Relaxed surfaces of Ni2SnTe3 (P21)

Miller indices refer to the conventional cell with roughly a = 6.3 Å, b = 6.4 Å, c = 6.4 Å, beta = 90.2°. A slab's termination, or an adsorbate's site, needn't be the most stable one. Unless it was free, the lattice is the bulk crystal's, which may come from another functional.

A (001) slab with H added as an adsorbate (1 H, 8 Ni, 4 Sn and 12 Te atoms), relaxed in RPBE with the first 16 atoms held:
25
Lattice="6.4236 0 0 0 6.4584 0 0 0 25.6871" pbc="T T F"
Te 1.056 1.135 5.928
Te 2.302 4.228 5.868
Ni 3.154 0.017 6.884
Ni 0.137 3.299 6.976
Te 5.561 5.667 7.383
Sn 4.05 2.468 7.501
Sn 2.313 5.391 9.133
Te 0.862 2.246 9.193
Ni 6.34 6.329 9.919
Ni 3.177 3.053 10.026
Te 4.011 0.708 10.81
Te 5.521 3.965 10.803
Te 0.811 0.735 12.384
Te 2.321 3.937 12.377
Ni 3.156 6.282 13.161
Ni 6.416 3.1 13.268
Sn 4.023 2.165 14.024
Te 5.485 5.493 14.012
Sn 2.339 5.618 15.72
Te 0.779 2.406 15.755
Ni 3.164 3.152 16.304
Ni 6.306 6.404 16.288
Te 4.067 0.932 17.322
Te 5.258 4.231 17.28
H 0.869 6.317 17.42

A (001) slab with H added as an adsorbate (1 H, 8 Ni, 4 Sn and 12 Te atoms), relaxed in RPBE with the first 16 atoms held:
25
Lattice="6.4236 0 0 0 6.4584 0 0 0 25.6871" pbc="T T F"
Te 1.056 1.135 5.928
Te 2.302 4.228 5.868
Ni 3.154 0.017 6.884
Ni 0.137 3.299 6.976
Te 5.561 5.667 7.383
Sn 4.05 2.468 7.501
Sn 2.313 5.391 9.133
Te 0.862 2.246 9.193
Ni 6.34 6.329 9.919
Ni 3.177 3.053 10.026
Te 4.011 0.708 10.81
Te 5.521 3.965 10.803
Te 0.811 0.735 12.384
Te 2.321 3.937 12.377
Ni 3.156 6.282 13.161
Ni 6.416 3.1 13.268
Te 5.511 5.462 14.006
Sn 3.998 2.192 14.104
H 2.645 6.102 14.638
Te 0.689 2.234 15.869
Sn 2.056 5.404 16.403
Ni 6.037 6.335 16.36
Ni 3.066 2.992 16.465
Te 5.201 4.113 17.32
Te 3.956 0.822 17.564

A (001) slab with CO added as an adsorbate (1 C, 8 Ni, 1 O, 4 Sn and 12 Te atoms), relaxed in RPBE with the first 16 atoms held:
26
Lattice="6.4236 0 0 0 6.4584 0 0 0 25.6871" pbc="T T F"
Te 1.056 1.135 5.928
Te 2.302 4.228 5.868
Ni 3.154 0.017 6.884
Ni 0.137 3.299 6.976
Te 5.561 5.667 7.383
Sn 4.05 2.468 7.501
Sn 2.313 5.391 9.133
Te 0.862 2.246 9.193
Ni 6.34 6.329 9.919
Ni 3.177 3.053 10.026
Te 4.011 0.708 10.81
Te 5.521 3.965 10.803
Te 0.811 0.735 12.384
Te 2.321 3.937 12.377
Ni 3.156 6.282 13.161
Ni 6.416 3.1 13.268
Te 5.465 5.455 13.954
Sn 3.971 2.189 14.197
Te 0.732 2.285 15.672
Sn 2.314 5.601 15.68
Ni 6.203 6.42 16.195
Ni 3.127 3.151 16.661
Te 5.507 4.212 17.216
Te 4.066 0.76 17.434
C 2.517 3.491 18.324
O 2.197 3.671 19.42

A (001) slab (8 Ni, 4 Sn and 12 Te atoms), relaxed in RPBE with the first 16 atoms held:
24
Lattice="6.4236 0 0 0 6.4584 0 0 0 25.6871" pbc="T T F"
Te 1.056 1.135 5.928
Te 2.302 4.228 5.868
Ni 3.154 0.017 6.884
Ni 0.137 3.299 6.976
Te 5.561 5.667 7.383
Sn 4.05 2.468 7.501
Sn 2.313 5.391 9.133
Te 0.862 2.246 9.193
Ni 6.34 6.329 9.919
Ni 3.177 3.053 10.026
Te 4.011 0.708 10.81
Te 5.521 3.965 10.803
Te 0.811 0.735 12.384
Te 2.321 3.937 12.377
Ni 3.156 6.282 13.161
Ni 6.416 3.1 13.268
Te 5.472 5.479 13.99
Sn 4.023 2.164 14.059
Sn 2.282 5.674 15.692
Te 0.769 2.419 15.811
Ni 6.192 0.052 16.213
Ni 3.183 3.225 16.312
Te 4.024 0.976 17.32
Te 5.297 4.337 17.257
